Relaxed structures: P63/mmc Hf(10-10) on Pbcn W2C(010)

3 cells of Hf(10-10) on 2 of W2C(010), with [0001] along [001]; the film is strained by +3.4% and −1.5% in the plane and −0.1% along its normal. The learned potential PET-MAD placed the film on the substrate, for up to three pairs of terminations. DFT then relaxed up to 6 Å on each side of the interface, with the rest of the substrate held and the rest of the film rigid, and the same atoms of each slab alone.

The interface (C16Hf30W32), relaxed in r2SCAN+rVV10:
78
Lattice="0 5.1941 0 -9.4096 0 0 0 0 38.4" pbc="T T F"
C -7.062 3.896 7.09
C -2.357 3.896 7.09
W -6.066 0.396 7.377
W -1.361 0.396 7.377
W -8.04 2.192 7.38
W -3.335 2.192 7.38
C -4.706 1.294 8.717
C -0.001 1.294 8.717
W -5.897 3.009 8.724
W -1.192 3.009 8.724
W -8.216 4.775 8.726
W -3.511 4.775 8.726
W -5.91 0.425 10.247
W -1.205 0.425 10.247
W -8.207 2.167 10.244
W -3.502 2.167 10.244
C -4.705 3.893 10.233
C 0 3.893 10.233
C -7.057 1.299 11.784
C -2.352 1.299 11.784
W -5.844 3.02 11.758
W -1.139 3.02 11.758
W -8.271 4.77 11.76
W -3.566 4.77 11.76
W -8.256 2.193 13.244
C -7.029 3.89 13.247
C -2.393 3.898 13.248
W -5.85 0.431 13.282
W -1.157 0.406 13.254
W -3.555 2.148 13.296
W -1.203 3.011 14.729
C -9.392 1.296 14.764
C -4.708 1.281 14.831
W -5.904 3.025 14.85
W -8.189 4.775 14.78
W -3.504 4.753 14.851
W -1.209 0.411 16.227
W -8.194 2.195 16.239
C -9.374 3.925 16.242
W -5.936 0.432 16.331
W -3.583 2.081 16.429
C -4.713 3.872 16.396
W -1.312 3.054 17.523
C -7.176 1.356 17.822
C -2.104 1.122 17.906
W -6.055 3.203 17.921
W -8.207 4.692 17.856
W -3.426 4.671 17.868
Hf -8.861 1.856 19.316
Hf -5.759 0.947 19.404
Hf -2.881 1.921 19.672
Hf -1.122 4.498 20.038
Hf -7.447 4.071 20.6
Hf -4.373 4.089 20.613
Hf -1.108 1.646 22.174
Hf -7.42 1.526 22.28
Hf -4.337 1.548 22.361
Hf -2.707 4.163 23.121
Hf -9.011 4.19 23.184
Hf -5.883 4.186 23.271
Hf -9.007 1.571 25.017
Hf -5.87 1.571 25.017
Hf -2.733 1.571 25.017
Hf -7.439 4.168 25.953
Hf -4.302 4.168 25.953
Hf -1.166 4.168 25.953
Hf -7.444 1.571 27.767
Hf -4.307 1.571 27.767
Hf -1.171 1.571 27.767
Hf -9.014 4.175 28.712
Hf -5.877 4.175 28.712
Hf -2.741 4.175 28.712
Hf -9.019 1.572 30.475
Hf -5.883 1.572 30.475
Hf -2.746 1.572 30.475
Hf -7.454 4.174 31.344
Hf -4.317 4.174 31.344
Hf -1.181 4.174 31.344

The strained slab of P63/mmc Hf(10-10) alone (Hf30), relaxed in r2SCAN+rVV10:
30
Lattice="0 5.1941 0 -9.4096 0 0 0 0 25.6" pbc="T T F"
Hf -9.006 1.543 6.955
Hf -5.87 1.542 6.956
Hf -2.734 1.545 6.955
Hf -7.439 4.138 7.842
Hf -4.303 4.136 7.842
Hf -1.166 4.134 7.843
Hf -7.439 1.541 9.573
Hf -4.302 1.54 9.573
Hf -1.165 1.539 9.572
Hf -9.007 4.136 10.528
Hf -5.87 4.137 10.528
Hf -2.734 4.135 10.528
Hf -9.004 1.537 12.339
Hf -5.868 1.537 12.339
Hf -2.731 1.537 12.339
Hf -7.436 4.134 13.274
Hf -4.3 4.134 13.274
Hf -1.163 4.134 13.274
Hf -7.442 1.537 15.089
Hf -4.305 1.537 15.089
Hf -1.169 1.537 15.089
Hf -9.012 4.141 16.034
Hf -5.875 4.141 16.034
Hf -2.739 4.141 16.034
Hf -9.017 1.538 17.797
Hf -5.88 1.538 17.797
Hf -2.744 1.538 17.797
Hf -7.451 4.139 18.666
Hf -4.315 4.139 18.666
Hf -1.178 4.139 18.666

The interface (C16Hf30W32), relaxed in r2SCAN+rVV10:
78
Lattice="0 5.1941 0 -9.4096 0 0 0 0 38.4" pbc="T T F"
C -7.061 1.294 7.106
C -2.356 1.294 7.106
W -5.804 2.858 7.447
W -1.1 2.858 7.447
W -8.311 4.918 7.449
W -3.607 4.918 7.449
W -5.789 0.4 8.67
W -1.085 0.4 8.67
W -8.322 2.187 8.671
W -3.617 2.187 8.671
C -7.056 3.89 8.678
C -2.351 3.89 8.678
C -4.705 1.295 10.26
C 0 1.295 10.26
W -5.922 3.035 10.265
W -1.218 3.035 10.265
W -8.194 4.747 10.262
W -3.489 4.747 10.262
W -5.921 0.425 11.74
W -1.216 0.425 11.74
W -8.195 2.166 11.74
W -3.49 2.166 11.74
C -4.705 3.893 11.736
C 0 3.893 11.736
C -7.069 1.291 13.294
C -2.349 1.303 13.298
W -5.846 3.014 13.274
W -1.131 3.026 13.307
W -8.275 4.759 13.278
W -3.561 4.764 13.296
W -5.798 0.384 14.685
W -1.164 0.44 14.81
W -8.301 2.177 14.757
W -3.557 2.194 14.761
C -7.059 3.884 14.758
C -2.352 3.905 14.804
C -9.402 1.32 16.347
C -4.657 1.259 16.285
W -5.926 2.97 16.3
W -8.244 4.757 16.276
W -1.169 3.066 16.356
W -3.467 4.714 16.412
W -5.958 0.336 17.507
W -8.161 2.136 17.786
W -3.523 2.146 17.815
C -9.336 3.972 17.826
W -1.242 0.59 17.886
C -4.897 3.735 17.88
Hf -1.28 3.549 19.446
Hf -7.723 4.508 19.381
Hf -4.114 4.643 19.599
Hf -5.871 2.054 19.856
Hf -9.012 1.537 20.575
Hf -2.684 1.544 20.631
Hf -5.921 4.254 22.146
Hf -9.039 4.177 22.283
Hf -2.732 4.19 22.36
Hf -7.443 1.63 23.142
Hf -4.352 1.596 23.116
Hf -1.165 1.641 23.252
Hf -7.452 4.212 24.998
Hf -4.316 4.212 24.998
Hf -1.179 4.212 24.998
Hf -9.021 1.615 25.933
Hf -5.885 1.615 25.933
Hf -2.748 1.615 25.933
Hf -9.026 4.212 27.748
Hf -5.89 4.212 27.748
Hf -2.753 4.212 27.748
Hf -7.46 1.622 28.693
Hf -4.323 1.622 28.693
Hf -1.187 1.622 28.693
Hf -7.465 4.213 30.456
Hf -4.329 4.213 30.456
Hf -1.192 4.213 30.456
Hf -9.036 1.621 31.325
Hf -5.899 1.621 31.325
Hf -2.763 1.621 31.325
